Relaxed surfaces of TlPd25Cu6S14 (Pm)

Miller indices refer to the conventional cell with roughly a = 7.7 Å, b = 12.7 Å, c = 7.7 Å, beta = 108.9°. A slab's termination, or an adsorbate's site, needn't be the most stable one. Unless it was free, the lattice is the bulk crystal's, which may come from another functional.

A (10-1) slab (12 Cu, 50 Pd, 28 S and 2 Tl atoms), relaxed in RPBE with the first 64 atoms held:
92
Lattice="9.087 0 0 0 13.0616 0 0 0 26.0839" pbc="T T F"
Tl 1.165 0 5.589
Pd 7.467 3.737 6.343
Pd 7.467 9.325 6.343
Pd 2.862 2.746 6.425
S 3.056 6.531 6.389
Cu 5.311 6.531 6.381
Pd 2.862 10.316 6.425
Pd 8.123 6.531 6.721
S 7.515 0 6.845
Pd 3.741 0 6.99
Pd 1.466 5.002 7.141
Pd 1.466 8.059 7.141
Pd 5.968 1.628 7.377
Pd 5.968 11.433 7.377
S 0.125 3.24 7.637
S 0.125 9.822 7.637
S 4.542 3.358 7.777
S 4.542 9.704 7.777
Pd 6.059 4.991 8.326
Pd 6.059 8.071 8.326
Pd 1.448 1.537 8.443
Pd 1.448 11.525 8.443
Pd 3.641 6.531 8.742
S 7.754 6.531 8.98
Pd 8.238 0 9.076
S 3.101 0 9.173
Pd 7.641 2.834 9.342
Pd 7.641 10.227 9.342
Pd 2.907 3.92 9.384
Cu 1.039 6.531 9.419
Pd 2.907 9.141 9.384
Pd 5.495 0 9.755
Cu 3.568 1.736 10.731
Cu 3.568 11.326 10.731
S 6.012 2.23 10.859
Pd 5.281 4.427 10.898
Cu 8.013 5.064 10.931
S 4.406 6.531 10.93
Cu 8.013 7.998 10.931
Pd 5.281 8.635 10.898
S 6.012 10.832 10.859
S 1.305 4.534 11.005
S 1.305 8.528 11.005
Pd 0.806 2.192 11.075
Pd 0.806 10.87 11.075
S 0.048 0 11.18
Cu 1.008 6.531 12.404
Pd 2.99 3.757 12.516
Pd 2.99 9.305 12.516
Tl 5.52 0 12.646
Pd 7.55 2.841 12.56
Pd 7.55 10.22 12.56
S 7.668 6.531 12.858
Pd 3.67 6.531 13.104
Pd 8.293 0 13.347
S 2.802 0 13.354
Pd 6.031 4.982 13.591
Pd 6.031 8.079 13.591
Pd 1.364 1.726 13.85
Pd 1.364 11.336 13.85
S 4.573 3.299 14.128
S 4.573 9.762 14.128
S 8.989 3.443 14.231
S 8.989 9.618 14.231
Pd 1.506 4.98 14.68
Pd 1.506 8.082 14.68
Pd 6.061 1.653 14.829
Pd 6.061 11.409 14.829
Pd 8.266 6.531 15.25
S 3.129 6.531 15.358
Pd 3.742 0 15.513
S 7.655 0 15.621
Pd 3.079 2.858 15.84
Pd 3.079 10.204 15.84
Pd 7.511 3.801 15.921
Pd 7.511 9.261 15.921
Cu 4.704 5.108 16.126
Cu 4.704 7.954 16.126
Cu 0.018 1.578 16.349
Cu 0.018 11.484 16.349
Pd 0.66 4.455 17.305
Pd 0.66 8.606 17.305
Cu 6.502 6.531 17.432
Pd 5.149 2.12 17.451
S 8.826 6.531 17.536
Pd 5.149 10.942 17.451
Pd 1.836 0 17.625
S 1.675 2.37 17.641
S 1.675 10.692 17.641
S 6.051 4.288 17.699
S 6.051 8.774 17.699
S 4.3 0 17.755

A (10-1) slab (12 Cu, 50 Pd, 28 S and 2 Tl atoms), relaxed in RPBE with the first 66 atoms held:
92
Lattice="9.087 0 0 0 13.0616 0 0 0 26.0839" pbc="T T F"
S 4.301 0 5.83
S 1.678 2.369 5.943
S 6.061 4.286 5.874
S 6.061 8.776 5.874
S 1.678 10.692 5.943
Pd 1.833 0 5.96
S 8.828 6.531 6.047
Pd 5.154 2.12 6.131
Cu 6.501 6.531 6.148
Pd 5.154 10.942 6.131
Pd 0.663 4.455 6.273
Pd 0.663 8.607 6.273
Cu 0.024 1.58 7.241
Cu 0.024 11.481 7.241
Cu 4.715 5.093 7.453
Cu 4.715 7.969 7.453
Pd 3.081 2.855 7.744
Pd 7.515 3.8 7.659
Pd 7.515 9.261 7.659
Pd 3.081 10.207 7.744
S 7.657 0 7.962
Pd 3.744 0 8.071
S 3.156 6.531 8.221
Pd 8.267 6.531 8.332
Pd 6.062 1.654 8.755
Pd 6.062 11.408 8.755
Pd 1.528 4.996 8.886
Pd 1.528 8.066 8.886
S 8.989 3.443 9.353
S 8.989 9.618 9.353
S 4.573 3.299 9.455
S 4.573 9.762 9.455
Pd 1.364 1.726 9.734
Pd 1.364 11.336 9.734
Pd 6.031 4.982 9.993
Pd 6.031 8.079 9.993
S 2.802 0 10.229
Pd 8.293 0 10.237
Pd 3.67 6.531 10.48
S 7.668 6.531 10.725
Tl 5.52 0 10.938
Pd 7.55 2.841 11.024
Pd 7.55 10.22 11.024
Pd 2.99 3.757 11.068
Pd 2.99 9.305 11.068
Cu 1.008 6.531 11.18
S 0.048 0 12.404
Pd 0.806 2.192 12.509
Pd 0.806 10.87 12.509
S 1.305 4.534 12.579
S 1.305 8.528 12.579
S 6.012 2.23 12.725
Pd 5.281 4.427 12.686
Cu 8.013 5.064 12.653
S 4.406 6.531 12.654
Cu 8.013 7.998 12.653
Pd 5.281 8.635 12.686
S 6.012 10.832 12.725
Cu 3.568 1.736 12.853
Cu 3.568 11.326 12.853
Pd 5.495 0 13.829
Pd 7.641 2.834 14.242
Pd 2.907 3.92 14.2
Cu 1.039 6.531 14.164
Pd 2.907 9.141 14.2
Pd 7.641 10.227 14.242
S 2.998 0 14.309
Pd 8.219 0 14.526
S 7.735 6.531 14.526
Pd 3.638 6.531 14.84
Pd 1.404 1.546 15.143
Pd 1.404 11.515 15.143
Pd 6.048 4.996 15.244
Pd 6.048 8.066 15.244
S 4.539 3.361 15.808
S 4.539 9.7 15.808
S 0.106 3.259 15.966
S 0.106 9.803 15.966
Pd 5.958 1.627 16.205
Pd 5.958 11.435 16.205
Pd 1.47 5.008 16.446
Pd 1.47 8.054 16.446
Pd 3.715 0 16.478
S 7.5 0 16.753
Pd 8.124 6.531 16.796
Pd 2.852 2.738 17.146
Pd 2.852 10.324 17.146
Pd 7.433 3.752 17.243
S 3.067 6.531 17.194
Cu 5.325 6.531 17.202
Pd 7.433 9.31 17.243
Tl 1.199 0 17.984

A (10-1) slab with H added as an adsorbate (12 Cu, 1 H, 50 Pd, 28 S and 2 Tl atoms), relaxed in RPBE with the first 66 atoms held:
93
Lattice="9.087 0 0 0 13.0616 0 0 0 26.0839" pbc="T T F"
S 4.301 0 5.83
S 1.678 2.369 5.943
S 6.061 4.286 5.874
S 6.061 8.776 5.874
S 1.678 10.692 5.943
Pd 1.833 0 5.96
S 8.828 6.531 6.047
Pd 5.154 2.12 6.131
Cu 6.501 6.531 6.148
Pd 5.154 10.942 6.131
Pd 0.663 4.455 6.273
Pd 0.663 8.607 6.273
Cu 0.024 1.58 7.241
Cu 0.024 11.481 7.241
Cu 4.715 5.093 7.453
Cu 4.715 7.969 7.453
Pd 3.081 2.855 7.744
Pd 7.515 3.8 7.659
Pd 7.515 9.261 7.659
Pd 3.081 10.207 7.744
S 7.657 0 7.962
Pd 3.744 0 8.071
S 3.156 6.531 8.221
Pd 8.267 6.531 8.332
Pd 6.062 1.654 8.755
Pd 6.062 11.408 8.755
Pd 1.528 4.996 8.886
Pd 1.528 8.066 8.886
S 8.989 3.443 9.353
S 8.989 9.618 9.353
S 4.573 3.299 9.455
S 4.573 9.762 9.455
Pd 1.364 1.726 9.734
Pd 1.364 11.336 9.734
Pd 6.031 4.982 9.993
Pd 6.031 8.079 9.993
S 2.802 0 10.229
Pd 8.293 0 10.237
Pd 3.67 6.531 10.48
S 7.668 6.531 10.725
Tl 5.52 0 10.938
Pd 7.55 2.841 11.024
Pd 7.55 10.22 11.024
Pd 2.99 3.757 11.068
Pd 2.99 9.305 11.068
Cu 1.008 6.531 11.18
S 0.048 0 12.404
Pd 0.806 2.192 12.509
Pd 0.806 10.87 12.509
S 1.305 4.534 12.579
S 1.305 8.528 12.579
S 6.012 2.23 12.725
Pd 5.281 4.427 12.686
Cu 8.013 5.064 12.653
S 4.406 6.531 12.654
Cu 8.013 7.998 12.653
Pd 5.281 8.635 12.686
S 6.012 10.832 12.725
Cu 3.568 1.736 12.853
Cu 3.568 11.326 12.853
Pd 5.495 0 13.829
Pd 7.641 2.834 14.242
Pd 2.907 3.92 14.2
Cu 1.039 6.531 14.164
Pd 2.907 9.141 14.2
Pd 7.641 10.227 14.242
S 2.978 0.048 14.325
Pd 8.215 0.004 14.525
S 7.731 6.568 14.547
Pd 3.674 6.518 14.835
Pd 1.418 11.533 15.132
Pd 1.377 1.581 15.183
Pd 6.097 5.006 15.194
Pd 6.026 8.052 15.281
S 4.537 3.379 15.776
S 4.527 9.677 15.834
S 0.159 9.79 15.939
S 9.08 3.249 16.054
Pd 5.975 1.673 16.235
Pd 5.938 11.428 16.21
Pd 1.436 4.974 16.435
Pd 1.498 8.023 16.429
Pd 3.724 0.027 16.478
S 7.48 -0.001 16.741
Pd 8.242 6.545 16.772
S 3.108 6.425 17.141
Pd 2.834 10.337 17.142
Pd 2.884 2.778 17.184
Pd 7.482 9.351 17.211
Pd 7.328 3.921 17.413
Cu 4.827 4.994 17.548
Tl 1.19 0.121 17.981
H 6.205 4.705 18.453

A (10-1) slab with H added as an adsorbate (12 Cu, 1 H, 50 Pd, 28 S and 2 Tl atoms), relaxed in RPBE with the first 66 atoms held:
93
Lattice="9.087 0 0 0 13.0616 0 0 0 26.0839" pbc="T T F"
S 4.301 0 5.83
S 1.678 2.369 5.943
S 6.061 4.286 5.874
S 6.061 8.776 5.874
S 1.678 10.692 5.943
Pd 1.833 0 5.96
S 8.828 6.531 6.047
Pd 5.154 2.12 6.131
Cu 6.501 6.531 6.148
Pd 5.154 10.942 6.131
Pd 0.663 4.455 6.273
Pd 0.663 8.607 6.273
Cu 0.024 1.58 7.241
Cu 0.024 11.481 7.241
Cu 4.715 5.093 7.453
Cu 4.715 7.969 7.453
Pd 3.081 2.855 7.744
Pd 7.515 3.8 7.659
Pd 7.515 9.261 7.659
Pd 3.081 10.207 7.744
S 7.657 0 7.962
Pd 3.744 0 8.071
S 3.156 6.531 8.221
Pd 8.267 6.531 8.332
Pd 6.062 1.654 8.755
Pd 6.062 11.408 8.755
Pd 1.528 4.996 8.886
Pd 1.528 8.066 8.886
S 8.989 3.443 9.353
S 8.989 9.618 9.353
S 4.573 3.299 9.455
S 4.573 9.762 9.455
Pd 1.364 1.726 9.734
Pd 1.364 11.336 9.734
Pd 6.031 4.982 9.993
Pd 6.031 8.079 9.993
S 2.802 0 10.229
Pd 8.293 0 10.237
Pd 3.67 6.531 10.48
S 7.668 6.531 10.725
Tl 5.52 0 10.938
Pd 7.55 2.841 11.024
Pd 7.55 10.22 11.024
Pd 2.99 3.757 11.068
Pd 2.99 9.305 11.068
Cu 1.008 6.531 11.18
S 0.048 0 12.404
Pd 0.806 2.192 12.509
Pd 0.806 10.87 12.509
S 1.305 4.534 12.579
S 1.305 8.528 12.579
S 6.012 2.23 12.725
Pd 5.281 4.427 12.686
Cu 8.013 5.064 12.653
S 4.406 6.531 12.654
Cu 8.013 7.998 12.653
Pd 5.281 8.635 12.686
S 6.012 10.832 12.725
Cu 3.568 1.736 12.853
Cu 3.568 11.326 12.853
Pd 5.495 0 13.829
Pd 7.641 2.834 14.242
Pd 2.907 3.92 14.2
Cu 1.039 6.531 14.164
Pd 2.907 9.141 14.2
Pd 7.641 10.227 14.242
S 3.063 13.006 14.338
S 7.749 6.535 14.532
Pd 8.241 13.055 14.533
Pd 3.638 6.528 14.842
Pd 1.464 1.531 15.147
Pd 6.055 8.075 15.237
Pd 1.443 11.494 15.195
Pd 6.062 5.008 15.262
S 4.528 3.397 15.787
S 4.549 9.723 15.76
S 0.149 3.234 15.928
S 0.089 9.787 15.939
Pd 5.94 1.663 16.199
Pd 5.918 11.481 16.199
Pd 1.48 5.005 16.427
Pd 1.483 8.077 16.454
Pd 3.591 0.15 16.621
S 7.477 0.028 16.746
Pd 8.129 6.562 16.802
Pd 7.505 3.754 17.222
S 3.065 6.532 17.204
Cu 5.32 6.569 17.201
Pd 7.415 9.345 17.237
Pd 2.942 10.3 17.207
Pd 2.907 2.799 17.25
H 3.464 1.233 17.968
Tl 1.076 12.515 18.12

A (10-1) slab with H added as an adsorbate (12 Cu, 1 H, 50 Pd, 28 S and 2 Tl atoms), relaxed in RPBE with the first 66 atoms held:
93
Lattice="9.087 0 0 0 13.0616 0 0 0 26.0839" pbc="T T F"
S 4.301 0 5.83
S 1.678 2.369 5.943
S 6.061 4.286 5.874
S 6.061 8.776 5.874
S 1.678 10.692 5.943
Pd 1.833 0 5.96
S 8.828 6.531 6.047
Pd 5.154 2.12 6.131
Cu 6.501 6.531 6.148
Pd 5.154 10.942 6.131
Pd 0.663 4.455 6.273
Pd 0.663 8.607 6.273
Cu 0.024 1.58 7.241
Cu 0.024 11.481 7.241
Cu 4.715 5.093 7.453
Cu 4.715 7.969 7.453
Pd 3.081 2.855 7.744
Pd 7.515 3.8 7.659
Pd 7.515 9.261 7.659
Pd 3.081 10.207 7.744
S 7.657 0 7.962
Pd 3.744 0 8.071
S 3.156 6.531 8.221
Pd 8.267 6.531 8.332
Pd 6.062 1.654 8.755
Pd 6.062 11.408 8.755
Pd 1.528 4.996 8.886
Pd 1.528 8.066 8.886
S 8.989 3.443 9.353
S 8.989 9.618 9.353
S 4.573 3.299 9.455
S 4.573 9.762 9.455
Pd 1.364 1.726 9.734
Pd 1.364 11.336 9.734
Pd 6.031 4.982 9.993
Pd 6.031 8.079 9.993
S 2.802 0 10.229
Pd 8.293 0 10.237
Pd 3.67 6.531 10.48
S 7.668 6.531 10.725
Tl 5.52 0 10.938
Pd 7.55 2.841 11.024
Pd 7.55 10.22 11.024
Pd 2.99 3.757 11.068
Pd 2.99 9.305 11.068
Cu 1.008 6.531 11.18
S 0.048 0 12.404
Pd 0.806 2.192 12.509
Pd 0.806 10.87 12.509
S 1.305 4.534 12.579
S 1.305 8.528 12.579
S 6.012 2.23 12.725
Pd 5.281 4.427 12.686
Cu 8.013 5.064 12.653
S 4.406 6.531 12.654
Cu 8.013 7.998 12.653
Pd 5.281 8.635 12.686
S 6.012 10.832 12.725
Cu 3.568 1.736 12.853
Cu 3.568 11.326 12.853
Pd 5.495 0 13.829
Pd 7.641 2.834 14.242
Pd 2.907 3.92 14.2
Cu 1.039 6.531 14.164
Pd 2.907 9.141 14.2
Pd 7.641 10.227 14.242
S 3.056 0 14.342
Pd 8.232 0 14.527
S 7.752 6.531 14.528
Pd 3.635 6.531 14.841
Pd 1.434 1.534 15.185
Pd 1.434 11.528 15.185
Pd 6.063 5.003 15.253
Pd 6.063 8.058 15.253
S 4.541 3.375 15.774
S 4.541 9.687 15.774
S 0.111 3.237 15.952
S 0.111 9.825 15.952
Pd 5.928 1.626 16.203
Pd 5.928 11.435 16.203
Pd 1.485 4.974 16.462
Pd 1.485 8.087 16.462
Pd 3.681 0 16.668
S 7.466 0 16.729
Pd 8.155 6.531 16.789
Pd 2.936 2.728 17.18
Pd 7.456 3.743 17.243
S 3.058 6.531 17.2
Cu 5.31 6.531 17.202
Pd 7.456 9.318 17.243
Pd 2.936 10.333 17.18
Tl 1.085 0 18.162
H 4.049 0 18.21

A (10-1) slab (12 Cu, 50 Pd, 28 S and 2 Tl atoms), relaxed in RPBE with the first 66 atoms held:
92
Lattice="9.087 0 0 0 13.0616 0 0 0 26.0839" pbc="T T F"
S 4.301 0 5.83
S 1.678 2.369 5.943
S 6.061 4.286 5.874
S 6.061 8.776 5.874
S 1.678 10.692 5.943
Pd 1.833 0 5.96
S 8.828 6.531 6.047
Pd 5.154 2.12 6.131
Cu 6.501 6.531 6.148
Pd 5.154 10.942 6.131
Pd 0.663 4.455 6.273
Pd 0.663 8.607 6.273
Cu 0.024 1.58 7.241
Cu 0.024 11.481 7.241
Cu 4.715 5.093 7.453
Cu 4.715 7.969 7.453
Pd 3.081 2.855 7.744
Pd 7.515 3.8 7.659
Pd 7.515 9.261 7.659
Pd 3.081 10.207 7.744
S 7.657 0 7.962
Pd 3.744 0 8.071
S 3.156 6.531 8.221
Pd 8.267 6.531 8.332
Pd 6.062 1.654 8.755
Pd 6.062 11.408 8.755
Pd 1.528 4.996 8.886
Pd 1.528 8.066 8.886
S 8.989 3.443 9.353
S 8.989 9.618 9.353
S 4.573 3.299 9.455
S 4.573 9.762 9.455
Pd 1.364 1.726 9.734
Pd 1.364 11.336 9.734
Pd 6.031 4.982 9.993
Pd 6.031 8.079 9.993
S 2.802 0 10.229
Pd 8.293 0 10.237
Pd 3.67 6.531 10.48
S 7.668 6.531 10.725
Tl 5.52 0 10.938
Pd 7.55 2.841 11.024
Pd 7.55 10.22 11.024
Pd 2.99 3.757 11.068
Pd 2.99 9.305 11.068
Cu 1.008 6.531 11.18
S 0.048 0 12.404
Pd 0.806 2.192 12.509
Pd 0.806 10.87 12.509
S 1.305 4.534 12.579
S 1.305 8.528 12.579
S 6.012 2.23 12.725
Pd 5.281 4.427 12.686
Cu 8.013 5.064 12.653
S 4.406 6.531 12.654
Cu 8.013 7.998 12.653
Pd 5.281 8.635 12.686
S 6.012 10.832 12.725
Cu 3.568 1.736 12.853
Cu 3.568 11.326 12.853
Pd 5.495 0 13.829
Pd 7.641 2.834 14.242
Pd 2.907 3.92 14.2
Cu 1.039 6.531 14.164
Pd 2.907 9.141 14.2
Pd 7.641 10.227 14.242
S 3.041 13.059 14.313
S 7.697 6.549 14.541
Pd 8.231 13.041 14.527
Pd 3.642 6.561 14.864
Pd 1.427 1.526 15.107
Pd 1.435 11.541 15.144
Pd 6.069 5.002 15.223
Pd 6.019 8.046 15.288
S 4.584 3.242 15.789
S 4.53 9.685 15.822
S 0.088 9.88 15.938
S 0.156 3.247 15.952
Pd 5.966 11.406 16.218
Pd 6.034 1.546 16.254
Pd 1.461 5.049 16.448
Pd 1.385 8.13 16.397
Pd 3.739 13.048 16.491
Pd 8.219 6.525 16.749
S 7.562 12.986 16.772
Cu 4.239 4.938 17.121
Pd 2.811 2.675 17.157
Pd 7.453 3.733 17.197
Pd 7.471 9.323 17.237
Pd 2.859 10.334 17.159
S 2.981 6.683 17.253
Tl 1.258 0.095 18.01

A (120) slab (12 Cu, 50 Pd, 28 S and 2 Tl atoms), relaxed in RPBE with the first 43 atoms held:
92
Lattice="7.8763 0 0 2.5415 19.8082 0 0 0 24.8006" pbc="T T F"
Pd 3.868 4.463 10.34
Pd 8.127 17.673 10.285
Cu 7.166 4.439 10.41
Pd 8.288 14.758 10.429
Cu 1.787 9.579 10.491
Pd 0.334 0.083 10.6
S 0.672 2.428 10.597
Pd 2.092 12.331 10.596
Pd 6.639 12.507 10.75
Pd 5.694 15.917 10.826
S 5.147 7.703 10.925
S 2.48 17.652 10.874
Pd 2.918 7.121 11.023
S 8.591 6.221 11.269
Pd 5.513 19.08 11.301
Pd 5.574 0.415 11.631
S 5.346 13.959 12.024
Cu 1.691 4.119 12.081
S 5.419 4.152 12.11
S 3.293 10.703 12.135
Pd 8.181 8.312 12.286
Pd 3.108 14.314 12.335
Pd 3.868 2.439 12.648
Cu 7.166 2.504 12.615
Pd 3.905 17.152 12.648
S 8.707 14.719 12.691
Pd 5.568 10.515 12.782
Cu 6.996 17.466 12.791
Pd 8.288 12.482 13.024
S 2.554 0.614 13.113
Cu 7.139 5.424 13.225
Pd 5.543 7.723 13.182
Pd 3.79 5.457 13.254
Pd 0.359 0.051 13.42
Pd 2.906 8.788 13.377
S 7.763 10.284 13.381
S 8.502 19.242 13.692
Pd 2.984 11.962 14.043
Pd 5.694 13.026 14.122
S 0.714 3.588 14.271
S 5.452 16.705 14.433
Tl 9.684 16.699 14.427
S 2.431 6.848 14.474
S 2.742 18.429 7.049
S 6.014 5.176 7.171
Pd 3.013 2.888 7.545
Pd 9.232 16.685 7.841
Pd 8.156 4.98 8.023
S 7.758 14.916 8.059
Cu 4.237 17.166 8.162
Pd 3.066 6.912 8.304
Cu 4.169 19.713 8.307
Pd 9.06 19.666 8.347
Pd 0.315 2.202 8.352
Pd 5.629 3.26 8.438
S 2.469 4.795 8.51
Cu 8.209 12.845 8.471
Pd 5.595 14.212 8.661
Tl 4.302 10.725 8.8
S 3.366 13.571 8.854
Pd 5.675 6.382 9.124
Pd 8.282 7.463 9.378
S 5.973 17.789 9.429
S 5.122 1.278 9.483
S 8.084 10.927 9.496
Pd 2.999 15.628 9.838
Pd 2.905 1.709 9.991
Pd 6.449 9.463 10.298
Cu 7.188 15.187 14.362
Pd 5.622 1.521 14.72
Pd 8.112 7.327 14.949
Pd 3.943 14.96 15.032
Pd 2.921 3.354 15.124
Cu 4.362 9.987 15.145
Pd 9.144 10.094 15.155
Pd 3.147 0.431 15.309
Pd 5.576 5.64 15.545
S 5.877 7.991 15.533
Pd 7.182 17.892 15.582
Pd 3.976 18.158 15.623
Pd 0.586 1.658 15.66
Pd 8.224 12.821 15.78
S 5.065 3.46 15.918
Cu 6.678 10.077 15.874
S 2.587 13.281 15.895
Pd 8.126 4.782 16.137
S 6.044 12.14 16.267
Pd 2.942 5.818 16.354
S 3.045 19.699 17.117
Pd 8.655 19.778 17.057
Pd 6.589 2.687 17.347
S 6.442 19.376 17.322

A (120) slab (12 Cu, 50 Pd, 28 S and 2 Tl atoms), relaxed in RPBE with the first 59 atoms held:
92
Lattice="7.8763 0 0 2.5415 19.8082 0 0 0 24.8006" pbc="T T F"
Pd 6.589 2.687 6.204
S 6.442 19.376 6.228
S 3.045 19.699 6.434
Pd 8.655 19.778 6.494
Pd 2.942 5.818 7.196
S 6.044 12.14 7.283
Pd 8.126 4.782 7.413
S 5.065 3.46 7.633
Cu 6.678 10.077 7.677
S 2.587 13.281 7.656
Pd 8.224 12.821 7.771
Pd 0.586 1.658 7.89
Pd 3.976 18.158 7.928
Pd 5.576 5.64 8.005
S 5.877 7.991 8.017
Pd 7.182 17.892 7.969
Pd 3.147 0.431 8.242
Pd 2.921 3.354 8.426
Cu 4.362 9.987 8.406
Pd 9.144 10.094 8.396
Pd 3.943 14.96 8.519
Pd 8.112 7.327 8.602
Pd 5.622 1.521 8.831
S 2.431 6.848 9.077
S 5.452 16.705 9.118
Tl 9.684 16.699 9.124
Cu 7.188 15.187 9.189
S 0.714 3.588 9.28
Pd 5.694 13.026 9.429
Pd 2.984 11.962 9.508
S 8.502 19.242 9.859
Pd 0.359 0.051 10.13
Pd 2.906 8.788 10.174
S 7.763 10.284 10.17
Cu 7.139 5.424 10.325
Pd 3.79 5.457 10.297
S 2.554 0.614 10.437
Pd 5.543 7.723 10.369
Pd 8.288 12.482 10.526
Pd 5.568 10.515 10.768
Cu 6.996 17.466 10.76
Pd 3.868 2.439 10.902
Cu 7.166 2.504 10.935
S 8.707 14.719 10.86
Pd 3.905 17.152 10.903
Pd 3.108 14.314 11.215
Pd 8.181 8.312 11.265
S 5.419 4.152 11.441
S 3.293 10.703 11.416
Cu 1.691 4.119 11.47
S 5.346 13.959 11.526
Pd 5.574 0.415 11.92
Pd 5.513 19.08 12.25
S 8.591 6.221 12.282
Pd 2.918 7.121 12.527
S 5.147 7.703 12.625
Pd 5.694 15.917 12.724
S 2.48 17.652 12.676
Pd 6.639 12.507 12.8
Pd 0.331 0.113 12.871
S 0.778 2.422 12.93
Cu 1.791 9.687 12.946
Pd 2.181 12.372 13.024
Cu 7.191 4.423 13.091
Pd 8.219 14.865 13.149
Pd 3.884 4.473 13.269
Pd 6.456 9.462 13.255
Pd 8.154 17.712 13.265
Pd 2.995 1.704 13.561
Pd 2.968 15.624 13.716
S 5.21 1.265 14.086
S 8.088 10.951 14.055
S 5.991 17.811 14.14
Pd 8.317 7.477 14.167
Pd 5.709 6.385 14.419
Tl 4.403 10.849 14.745
S 3.303 13.619 14.797
Pd 5.532 14.29 14.953
Cu 4.298 19.497 15.047
Pd 5.721 3.252 15.108
S 2.489 4.79 15.08
Cu 8.209 12.903 15.05
Pd 0.437 2.135 15.172
Pd 3.105 6.902 15.246
Pd 9.159 19.64 15.198
Cu 4.332 16.96 15.444
Pd 8.175 4.952 15.507
S 7.71 14.967 15.504
Pd 9.246 16.688 15.723
Pd 3.117 2.894 16.007
S 6.043 5.178 16.371
S 2.849 18.373 16.45

A (120) slab with H added as an adsorbate (12 Cu, 1 H, 50 Pd, 28 S and 2 Tl atoms), relaxed in RPBE with the first 59 atoms held:
93
Lattice="7.8763 0 0 2.5415 19.8082 0 0 0 24.8006" pbc="T T F"
Pd 6.589 2.687 6.204
S 6.442 19.376 6.228
S 3.045 19.699 6.434
Pd 8.655 19.778 6.494
Pd 2.942 5.818 7.196
S 6.044 12.14 7.283
Pd 8.126 4.782 7.413
S 5.065 3.46 7.633
Cu 6.678 10.077 7.677
S 2.587 13.281 7.656
Pd 8.224 12.821 7.771
Pd 0.586 1.658 7.89
Pd 3.976 18.158 7.928
Pd 5.576 5.64 8.005
S 5.877 7.991 8.017
Pd 7.182 17.892 7.969
Pd 3.147 0.431 8.242
Pd 2.921 3.354 8.426
Cu 4.362 9.987 8.406
Pd 9.144 10.094 8.396
Pd 3.943 14.96 8.519
Pd 8.112 7.327 8.602
Pd 5.622 1.521 8.831
S 2.431 6.848 9.077
S 5.452 16.705 9.118
Tl 9.684 16.699 9.124
Cu 7.188 15.187 9.189
S 0.714 3.588 9.28
Pd 5.694 13.026 9.429
Pd 2.984 11.962 9.508
S 8.502 19.242 9.859
Pd 0.359 0.051 10.13
Pd 2.906 8.788 10.174
S 7.763 10.284 10.17
Cu 7.139 5.424 10.325
Pd 3.79 5.457 10.297
S 2.554 0.614 10.437
Pd 5.543 7.723 10.369
Pd 8.288 12.482 10.526
Pd 5.568 10.515 10.768
Cu 6.996 17.466 10.76
Pd 3.868 2.439 10.902
Cu 7.166 2.504 10.935
S 8.707 14.719 10.86
Pd 3.905 17.152 10.903
Pd 3.108 14.314 11.215
Pd 8.181 8.312 11.265
S 5.419 4.152 11.441
S 3.293 10.703 11.416
Cu 1.691 4.119 11.47
S 5.346 13.959 11.526
Pd 5.574 0.415 11.92
Pd 5.513 19.08 12.25
S 8.591 6.221 12.282
Pd 2.918 7.121 12.527
S 5.147 7.703 12.625
Pd 5.694 15.917 12.724
S 2.48 17.652 12.676
Pd 6.639 12.507 12.8
Cu 1.417 10.579 12.674
Pd 0.334 0.108 12.903
S 0.722 2.437 12.902
Cu 7.157 4.467 13.13
Pd 8.266 14.831 13.14
Pd 3.879 4.52 13.26
Pd 6.417 9.496 13.302
Pd 3.73 12.106 13.257
Pd 8.172 17.698 13.295
Pd 2.912 1.722 13.544
Pd 3.053 15.649 13.741
S 5.126 1.323 14.058
S 5.993 17.772 14.106
Pd 8.363 7.576 14.234
S 7.851 11.107 14.277
Pd 5.677 6.425 14.446
Cu 9.355 12.824 14.593
Tl 3.797 9.741 14.862
Pd 5.839 14.217 14.924
S 3.569 13.717 14.959
Pd 8.144 2.346 15.138
Pd 5.598 3.31 15.121
S 2.526 4.867 15.105
Pd 9.05 19.714 15.196
Cu 1.479 0.076 15.337
Pd 3.075 7.07 15.377
Cu 4.221 17.358 15.364
Pd 8.19 5.083 15.522
S 8.071 14.617 15.456
H 1.507 7.807 15.612
Pd 9.257 16.597 15.701
Pd 2.966 2.88 15.986
S 6.038 5.212 16.38
S 2.658 18.44 16.519
